Relaxed structures: CdSe/MgSe on CdS0.9375Te0.0625(001)

Each layer is strained to the substrate's lattice, and an alloy is one quasirandom cell.

Bulk CdSe, strained in its (001) plane (CdSe), relaxed in r2SCAN+rVV10:
{"group": "I-4m2", "cell": {"a": 4.175, "c": 6.422}, "sites": [["Cd", "2a", 0, 0, 0], ["Se", "2d", 0, 0.5, 0.75]]}

Bulk MgSe, strained in its (001) plane (MgSe), relaxed in r2SCAN+rVV10:
{"group": "I-4m2", "cell": {"a": 4.175, "c": 5.972}, "sites": [["Mg", "2d", 0, 0.5, 0.75], ["Se", "2b", 0, 0, 0.5]]}

A superlattice of the two layers (6 Cd, 6 Mg and 12 Se atoms), relaxed in r2SCAN:
24
Lattice="4.1748 0 0 0 4.1748 0 0 0 37.1816" pbc="T T T"
Cd 0 0 0.802
Se 2.087 0 2.412
Cd 2.088 2.087 4.022
Se 0 2.087 5.632
Cd 0 0 7.242
Se 2.088 0 8.852
Cd 2.088 2.087 10.463
Se 0 2.087 12.074
Cd 0 0 13.686
Se 2.088 0 15.298
Cd 2.088 2.087 16.91
Se 0 2.087 18.53
Mg 0 0 20.006
Se 2.087 0 21.496
Mg 2.087 2.088 22.987
Se 0 2.088 24.476
Mg 0 0 25.966
Se 2.087 0 27.454
Mg 2.087 2.088 28.943
Se 0 2.088 30.431
Mg 0 0 31.918
Se 2.087 0 33.406
Mg 2.087 2.087 34.892
Se 0 2.087 36.365
